Relaxed crystal structures

BaWO4 (P21/c), relaxed in r2SCANh:
{"group": "P2_1/c", "cell": {"a": 7.496, "b": 7.156, "c": 14.726, "beta": 116.16}, "sites": [["Ba", "4e", 0.0001, 0.1537, 0.1575], ["Ba", "4e", 0.4967, 0.5637, 0.8534], ["W", "4e", 0.0115, 0.1562, 0.4188], ["W", "4e", 0.4262, 0.5548, 0.5835], ["O", "4e", 0.1237, 0.0733, 0.5744], ["O", "4e", 0.1432, 0.7518, 0.7051], ["O", "4e", 0.1609, 0.1364, 0.9738], ["O", "4e", 0.1773, 0.0232, 0.3874], ["O", "4e", 0.2227, 0.7259, 0.5461], ["O", "4e", 0.3794, 0.0852, 0.1715], ["O", "4e", 0.3758, 0.1888, 0.8306], ["O", "4e", 0.4222, 0.6345, 0.4464]]}

BaY2O4 (Pnma), relaxed in r2SCANh:
{"group": "Pnma", "cell": {"a": 10.393, "b": 3.449, "c": 12.106}, "sites": [["Ba", "4c", 0.2467, 0.25, 0.1491], ["Y", "4c", 0.0734, 0.25, 0.3888], ["Y", "4c", 0.0781, 0.25, 0.8911], ["O", "4c", 0.0709, 0.25, 0.5742], ["O", "4c", 0.2906, 0.25, 0.8404], ["O", "4c", 0.384, 0.25, 0.5182], ["O", "4c", 0.4815, 0.25, 0.2831]]}

BaAuO2 (C2/m), relaxed in r2SCANh:
{"group": "C2/m", "cell": {"a": 7.314, "b": 10.159, "c": 3.861, "beta": 90.2}, "sites": [["Ba", "4e", 0.25, 0.25, 0], ["Au", "2c", 0, 0, 0.5], ["Au", "2d", 0, 0.5, 0.5], ["O", "4h", 0, 0.1976, 0.5], ["O", "4i", 0.2513, 0, 0.7246]]}

Ba8In8O19 (Cm), relaxed in r2SCANh:
{"group": "Cm", "cell": {"a": 8.611, "b": 16.545, "c": 8.476, "beta": 91.66}, "sites": [["Ba", "4b", 0, 0.1373, 0], ["Ba", "4b", -0.0001, 0.3598, 0.5023], ["Ba", "4b", 0.019, 0.3613, 0.9882], ["Ba", "4b", 0.0236, 0.1455, 0.4871], ["In", "2a", 0.2402, 0, 0.7804], ["In", "2a", 0.3014, 0, 0.2261], ["In", "2a", 0.7503, 0, 0.3314], ["In", "2a", 0.8018, 0, 0.6848], ["In", "4b", 0.2588, 0.2525, 0.2419], ["In", "4b", 0.2581, 0.2526, 0.744], ["O", "2a", 0.0058, 0, 0.8266], ["O", "2a", 0.3647, 0, 0.9928], ["O", "2a", 0.508, 0, 0.355], ["O", "4b", 0.0078, 0.2413, 0.7468], ["O", "4b", 0.0083, 0.2595, 0.2468], ["O", "4b", 0.2166, 0.1131, 0.2604], ["O", "4b", 0.221, 0.3882, 0.7599], ["O", "4b", 0.2607, 0.2581, 0.4925], ["O", "4b", 0.2621, 0.243, 0.9933], ["O", "4b", 0.2755, 0.1142, 0.7021], ["O", "4b", 0.2837, 0.3901, 0.2191]]}

SnWO4 (Pnna), relaxed in r2SCANh:
{"group": "Pnna", "cell": {"a": 5.623, "b": 11.681, "c": 5.009}, "sites": [["Sn", "4c", 0.25, 0, 0.212], ["W", "4d", 0.6641, 0.25, 0.25], ["O", "8e", 0.0976, 0.1051, 0.8983], ["O", "8e", 0.1298, 0.7039, 0.9985]]}

BaO (Fm-3m), relaxed in r2SCANh:
{"group": "Fm-3m", "cell": {"a": 5.534}, "sites": [["Ba", "4a", 0, 0, 0], ["O", "4b", 0.5, 0.5, 0.5]]}
